Relaxed structures from a DFT study of ClF3 adsorbed on bare Ge(100), with buckled dimers (p(2×2))

They can include metastable forms and reference structures, such as a clean host or a free molecule. Learned potentials proposed many of the starting structures, and made any amorphous part.

A slab (ClF3Ge56H16), relaxed in r2SCAN+rVV10 with the first 32 atoms held:
76
Lattice="11.3135 0 0 0 11.3135 0 0 0 31" pbc="T T F"
H 3.683 0.842 5.007
H 9.322 0.855 5
H 4.815 1.974 5.007
H 10.459 1.992 5
H 0.855 3.665 5
H 6.498 3.683 5.007
H 1.992 4.802 5
H 7.63 4.815 5.007
H 3.665 6.511 5
H 9.34 6.498 5.007
H 4.802 7.649 5
H 10.472 7.63 5.007
H 0.842 9.34 5.007
H 6.511 9.322 5
H 1.974 10.472 5.007
H 7.649 10.459 5
Ge 2.828 0 5.938
Ge 8.485 0 5.938
Ge 0 2.828 5.938
Ge 5.657 2.828 5.938
Ge 2.828 5.657 5.938
Ge 8.485 5.657 5.938
Ge 0 8.485 5.938
Ge 5.657 8.485 5.938
Ge 1.414 1.414 7.353
Ge 7.071 1.414 7.353
Ge 4.243 4.243 7.353
Ge 9.899 4.243 7.353
Ge 1.414 7.071 7.353
Ge 7.071 7.071 7.353
Ge 4.243 9.899 7.353
Ge 9.899 9.899 7.353
Ge 11.296 0.015 8.759
Ge 8.522 2.792 8.762
Ge 2.792 2.865 8.761
Ge 0.017 5.641 8.761
Ge 5.648 5.662 8.76
Ge 2.853 8.455 8.759
Ge 8.461 8.514 8.759
Ge 5.668 11.307 8.76
Ge 4.226 1.43 10.092
Ge 7.09 4.227 10.096
Ge 9.896 7.081 10.092
Ge 1.415 9.888 10.09
Ge 4.245 7.05 10.238
Ge 7.071 9.918 10.24
Ge 9.921 1.409 10.261
Ge 1.393 4.246 10.262
Ge 2.8 0.027 11.459
Ge 5.657 2.827 11.496
Ge 8.516 5.629 11.468
Ge 11.312 8.485 11.475
Ge 8.471 0.015 11.707
Ge 0.002 2.825 11.739
Ge 2.847 5.639 11.705
Ge 5.659 8.482 11.664
Ge 7.112 7.001 13.001
Ge 1.371 7.126 13.002
Ge 9.947 9.846 13.014
Ge 4.199 9.966 12.988
Ge 1.58 1.439 13.055
Ge 7.126 1.577 13.09
Ge 4.187 4.076 13.092
Ge 9.741 4.211 13.057
Ge 4.972 0.779 13.888
Ge 6.345 4.869 13.886
Ge 10.801 6.108 14.198
Ge 9.035 7.917 14.222
Ge 2.296 9.037 14.229
Ge 0.536 10.846 14.195
Ge 3.215 2.406 14.718
Ge 8.101 3.244 14.718
F 11.225 5.724 15.849
F 8.555 8.326 15.851
F 0.127 11.224 15.852
Cl 2.879 8.524 16.249

A slab (ClF3Ge56H16), relaxed in r2SCAN+rVV10 with the first 32 atoms held:
76
Lattice="11.3135 0 0 0 11.3135 0 0 0 31" pbc="T T F"
H 3.68 0.84 5.01
H 9.32 0.86 5
H 4.82 1.97 5.01
H 10.46 1.99 5
H 0.86 3.66 5
H 6.5 3.68 5.01
H 1.99 4.8 5
H 7.63 4.82 5.01
H 3.66 6.51 5
H 9.34 6.5 5.01
H 4.8 7.65 5
H 10.47 7.63 5.01
H 0.84 9.34 5.01
H 6.51 9.32 5
H 1.97 10.47 5.01
H 7.65 10.46 5
Ge 2.83 0 5.94
Ge 8.48 0 5.94
Ge 0 2.83 5.94
Ge 5.66 2.83 5.94
Ge 2.83 5.66 5.94
Ge 8.48 5.66 5.94
Ge 0 8.48 5.94
Ge 5.66 8.48 5.94
Ge 1.41 1.41 7.35
Ge 7.07 1.41 7.35
Ge 4.24 4.24 7.35
Ge 9.9 4.24 7.35
Ge 1.41 7.07 7.35
Ge 7.07 7.07 7.35
Ge 4.24 9.9 7.35
Ge 9.9 9.9 7.35
Ge 8.536 2.788 8.734
Ge 0.023 5.645 8.75
Ge 8.408 8.567 8.719
Ge 5.633 0.013 8.767
Ge 2.781 2.893 8.774
Ge 5.649 5.654 8.753
Ge 2.864 8.425 8.781
Ge 0.01 11.265 8.805
Ge 9.777 7.047 9.957
Ge 4.165 1.417 10.12
Ge 7.033 4.142 10.059
Ge 9.98 1.45 10.216
Ge 1.391 9.749 10.215
Ge 7.064 9.976 10.241
Ge 1.455 4.341 10.298
Ge 4.307 7.071 10.258
Ge 8.466 5.593 11.344
Ge 5.63 2.784 11.522
Ge 8.46 0.161 11.643
Ge 11.143 8.203 11.553
Ge 2.8 11.249 11.551
Ge 0.056 2.881 11.693
Ge 5.699 8.545 11.693
Ge 2.975 5.69 11.791
Ge 9.867 4.385 12.936
Ge 7.218 7.044 12.909
Ge 10.042 10.075 12.85
Ge 1.666 1.628 13.13
Ge 7.286 1.742 13.118
Ge 4.398 4.156 13.096
Ge 4.271 10.011 13.081
Ge 11.124 6.48 13.482
Ge 0.939 10.73 13.732
Ge 2.162 7.002 13.778
Ge 9.258 8.043 13.838
Ge 5.146 0.853 13.852
Ge 6.421 5.096 14.182
Ge 3.418 2.513 14.722
Ge 8.313 3.439 14.728
Ge 2.642 9.225 14.843
F 2.815 5.894 15.011
F 5.903 5.806 15.769
Cl 5.859 8.091 15.957
F 5.892 9.768 16.049
